Relaxed structures from a DFT study of cyclo[CH2CH2CH2CH2CHCH] adsorbed on Si-terminated C49-TiSi2(021) (axes a < c < b)

They can include metastable forms and reference structures, such as a clean host or a free molecule. Learned potentials proposed many of the starting structures, and made any amorphous part.

A slab (C6H10Si60Ti30), relaxed in rev-vdW-DF2 with the first 50 atoms held:
106
Lattice="11.7086 0 0 -1.6479 11.592 0 0 0 27.5" pbc="T T F"
Si 1.822 2.099 6
Si 10.859 4.418 6
Si 8.188 6.736 6
Si 5.517 9.055 6
Si 2.845 11.373 6
Si 8.806 2.053 6.371
Si 6.135 4.371 6.371
Si 3.464 6.689 6.371
Si 0.793 9.008 6.371
Si 9.83 11.326 6.371
Ti 7.108 0.096 7.026
Ti 4.437 2.414 7.026
Ti 1.766 4.732 7.026
Ti -0.906 7.051 7.026
Ti 8.132 9.369 7.026
Ti 11.299 2.226 7.299
Ti 8.627 4.544 7.299
Ti 5.956 6.863 7.299
Ti 3.285 9.181 7.299
Ti 0.614 11.499 7.299
Si 9.6 0.269 7.954
Si 6.929 2.587 7.954
Si 4.258 4.906 7.954
Si 1.586 7.224 7.954
Si -1.085 9.543 7.954
Si 4.876 0.222 8.325
Si 2.205 2.541 8.325
Si -0.466 4.859 8.325
Si 8.571 7.177 8.325
Si 5.9 9.496 8.325
Si 0.732 0.844 9.162
Si 9.77 3.162 9.162
Si 7.098 5.481 9.162
Si 4.427 7.799 9.162
Si 1.756 10.117 9.162
Si 7.717 0.797 9.533
Si 5.045 3.115 9.533
Si 2.374 5.434 9.533
Si -0.297 7.752 9.533
Si 8.74 10.07 9.533
Ti 3.347 1.158 10.188
Ti 0.676 3.477 10.188
Ti 9.713 5.795 10.188
Ti 7.042 8.114 10.188
Ti 4.371 10.432 10.188
Ti 10.209 0.97 10.46
Ti 7.538 3.289 10.46
Ti 4.866 5.607 10.46
Ti 2.195 7.926 10.46
Ti -0.476 10.244 10.46
Si 5.842 1.341 11.141
Si 3.196 3.654 11.123
Si 0.489 5.989 11.13
Si 9.547 8.278 11.149
Si 6.868 10.609 11.136
Si 1.124 1.271 11.472
Si 10.144 3.625 11.48
Si 7.516 5.947 11.519
Si 4.855 8.286 11.511
Si 2.169 10.595 11.508
Si 8.684 1.935 12.321
Si 6.031 4.261 12.33
Si 3.388 6.597 12.314
Si 0.7 8.901 12.312
Si 9.724 11.186 12.323
Si 1.266 4.154 12.716
Si 7.629 8.775 12.816
Si 4.951 11.102 12.815
Si 3.928 1.835 12.877
Si 10.319 6.453 12.914
Ti 11.207 2.129 13.219
Ti 5.917 6.811 13.336
Ti 3.249 9.139 13.327
Ti 0.567 11.435 13.34
Ti 8.591 4.484 13.371
Ti 1.155 6.714 13.544
Ti 6.452 2.052 13.622
Ti 3.764 4.401 13.591
Ti 10.165 8.997 13.621
Ti 7.486 11.323 13.614
Si 1.932 2.348 14.226
Si -0.449 4.572 14.337
Si 4.803 0.108 14.378
Si 8.481 7.085 14.385
Si 5.825 9.404 14.362
Si 8.907 2.156 14.635
Si 6.205 4.472 14.643
Si 3.551 6.831 14.629
Si 0.889 9.106 14.627
Si 9.923 11.45 14.638
H 2.601 4.352 15.63
C 1.92 3.471 15.807
C 0.495 4.067 16.015
H -0.141 3.226 16.361
H 1.173 5.968 16.803
H 3.43 2.404 16.957
C 2.421 2.823 17.108
C 0.527 5.128 17.122
H -0.48 5.548 17.282
H 1.76 1.977 17.371
H 3.181 4.638 17.994
C 2.432 3.861 18.238
C 1.063 4.521 18.427
H 0.342 3.764 18.787
H 2.762 3.39 19.178
H 1.119 5.298 19.206

A slab (C6H10Si60Ti30), relaxed in rev-vdW-DF2 with the first 50 atoms held:
106
Lattice="11.7086 0 0 -1.6479 11.592 0 0 0 27.5" pbc="T T F"
Si 1.822 2.099 6
Si 10.859 4.418 6
Si 8.188 6.736 6
Si 5.517 9.055 6
Si 2.845 11.373 6
Si 8.806 2.053 6.371
Si 6.135 4.371 6.371
Si 3.464 6.689 6.371
Si 0.793 9.008 6.371
Si 9.83 11.326 6.371
Ti 7.108 0.096 7.026
Ti 4.437 2.414 7.026
Ti 1.766 4.732 7.026
Ti -0.906 7.051 7.026
Ti 8.132 9.369 7.026
Ti 11.299 2.226 7.299
Ti 8.627 4.544 7.299
Ti 5.956 6.863 7.299
Ti 3.285 9.181 7.299
Ti 0.614 11.499 7.299
Si 9.6 0.269 7.954
Si 6.929 2.587 7.954
Si 4.258 4.906 7.954
Si 1.586 7.224 7.954
Si -1.085 9.543 7.954
Si 4.876 0.222 8.325
Si 2.205 2.541 8.325
Si -0.466 4.859 8.325
Si 8.571 7.177 8.325
Si 5.9 9.496 8.325
Si 0.732 0.844 9.162
Si 9.77 3.162 9.162
Si 7.098 5.481 9.162
Si 4.427 7.799 9.162
Si 1.756 10.117 9.162
Si 7.717 0.797 9.533
Si 5.045 3.115 9.533
Si 2.374 5.434 9.533
Si -0.297 7.752 9.533
Si 8.74 10.07 9.533
Ti 3.347 1.158 10.188
Ti 0.676 3.477 10.188
Ti 9.713 5.795 10.188
Ti 7.042 8.114 10.188
Ti 4.371 10.432 10.188
Ti 10.209 0.97 10.46
Ti 7.538 3.289 10.46
Ti 4.866 5.607 10.46
Ti 2.195 7.926 10.46
Ti -0.476 10.244 10.46
Si 5.844 1.335 11.136
Si 3.17 3.659 11.141
Si 0.526 5.97 11.12
Si 9.525 8.31 11.126
Si 6.876 10.595 11.15
Si 1.143 1.321 11.508
Si 10.161 3.588 11.473
Si 7.471 5.943 11.484
Si 4.844 8.264 11.52
Si 2.183 10.604 11.511
Si 8.701 1.908 12.321
Si 6.01 4.25 12.316
Si 3.357 6.58 12.331
Si 0.718 8.915 12.316
Si 9.736 11.218 12.312
Si 10.309 6.476 12.696
Si 3.926 1.827 12.816
Si 4.958 11.09 12.817
Si 1.248 4.153 12.876
Si 7.653 8.759 12.924
Ti 8.537 4.446 13.224
Ti 11.252 2.162 13.346
Ti 3.244 9.128 13.338
Ti 0.576 11.458 13.324
Ti 5.917 6.8 13.378
Ti 10.195 9.032 13.539
Ti 6.463 2.047 13.614
Ti 3.775 4.372 13.621
Ti 1.079 6.715 13.595
Ti 7.495 11.309 13.62
Si 10.954 4.672 14.241
Si 8.62 6.867 14.345
Si 4.802 0.128 14.362
Si 2.129 2.428 14.377
Si 5.811 9.399 14.385
Si 8.894 2.163 14.635
Si 6.22 4.462 14.628
Si 3.524 6.791 14.644
Si 0.882 9.159 14.632
Si 9.927 11.423 14.627
H 0.036 6.768 15.452
C -0.628 5.896 15.751
C 9.69 6.565 16.023
H 8.487 4.808 16.439
H 9.875 7.55 16.498
H 0.953 4.777 16.737
C 0.047 5.34 17.021
C 8.826 5.717 16.973
H 7.911 6.278 17.229
H 10.526 3.576 17.295
H 0.389 6.197 17.634
C 10.818 4.48 17.863
C 9.568 5.274 18.236
H -0.362 4.13 18.764
H 9.856 6.158 18.835
H 8.892 4.669 18.861

A slab (C6H10Si60Ti30), relaxed in rev-vdW-DF2 with the first 50 atoms held:
106
Lattice="11.7086 0 0 -1.6479 11.592 0 0 0 27.5" pbc="T T F"
Si 1.822 2.099 6
Si 10.859 4.418 6
Si 8.188 6.736 6
Si 5.517 9.055 6
Si 2.845 11.373 6
Si 8.806 2.053 6.371
Si 6.135 4.371 6.371
Si 3.464 6.689 6.371
Si 0.793 9.008 6.371
Si 9.83 11.326 6.371
Ti 7.108 0.096 7.026
Ti 4.437 2.414 7.026
Ti 1.766 4.732 7.026
Ti -0.906 7.051 7.026
Ti 8.132 9.369 7.026
Ti 11.299 2.226 7.299
Ti 8.627 4.544 7.299
Ti 5.956 6.863 7.299
Ti 3.285 9.181 7.299
Ti 0.614 11.499 7.299
Si 9.6 0.269 7.954
Si 6.929 2.587 7.954
Si 4.258 4.906 7.954
Si 1.586 7.224 7.954
Si -1.085 9.543 7.954
Si 4.876 0.222 8.325
Si 2.205 2.541 8.325
Si -0.466 4.859 8.325
Si 8.571 7.177 8.325
Si 5.9 9.496 8.325
Si 0.732 0.844 9.162
Si 9.77 3.162 9.162
Si 7.098 5.481 9.162
Si 4.427 7.799 9.162
Si 1.756 10.117 9.162
Si 7.717 0.797 9.533
Si 5.045 3.115 9.533
Si 2.374 5.434 9.533
Si -0.297 7.752 9.533
Si 8.74 10.07 9.533
Ti 3.347 1.158 10.188
Ti 0.676 3.477 10.188
Ti 9.713 5.795 10.188
Ti 7.042 8.114 10.188
Ti 4.371 10.432 10.188
Ti 10.209 0.97 10.46
Ti 7.538 3.289 10.46
Ti 4.866 5.607 10.46
Ti 2.195 7.926 10.46
Ti -0.476 10.244 10.46
Si 5.841 1.334 11.135
Si 3.163 3.659 11.146
Si 0.53 5.966 11.118
Si 9.527 8.319 11.118
Si 6.872 10.602 11.146
Si 1.132 1.316 11.513
Si 10.165 3.587 11.479
Si 7.464 5.932 11.479
Si 4.838 8.261 11.512
Si 2.177 10.603 11.508
Si 8.699 1.905 12.316
Si 6.004 4.244 12.317
Si 3.353 6.576 12.326
Si 0.711 8.914 12.319
Si 9.734 11.2 12.326
Si 10.31 6.484 12.659
Si 3.917 1.826 12.817
Si 4.951 11.09 12.817
Si 1.227 4.162 12.906
Si 7.642 8.756 12.904
Ti 8.537 4.439 13.229
Ti 3.245 9.127 13.326
Ti 0.565 11.452 13.326
Ti 11.244 2.163 13.367
Ti 5.902 6.8 13.367
Ti 6.456 2.042 13.613
Ti 3.771 4.37 13.624
Ti 1.093 6.723 13.587
Ti 10.198 8.981 13.588
Ti 7.49 11.303 13.624
Si 10.909 4.77 14.265
Si 8.526 6.835 14.266
Si 4.792 0.125 14.364
Si 2.123 2.431 14.384
Si 5.803 9.399 14.384
Si 8.878 2.148 14.632
Si 6.221 4.455 14.633
Si 3.534 6.792 14.639
Si 0.93 9.165 14.63
Si 9.922 11.409 14.639
H 10.289 8.121 15.635
H 0.225 6.681 15.656
C -0.718 6.065 15.758
C 9.801 7.106 15.752
H 9.531 3.922 16.873
H 7.814 5.44 16.937
H 0.186 4.569 17.055
C -0.587 5.352 17.12
C 9.088 7.169 17.118
H 8.222 7.849 17.053
C 9.788 4.744 17.563
C 8.638 5.782 17.587
H -0.232 6.075 17.875
H 9.774 7.614 17.861
H 9.915 4.281 18.553
H 8.212 5.868 18.598
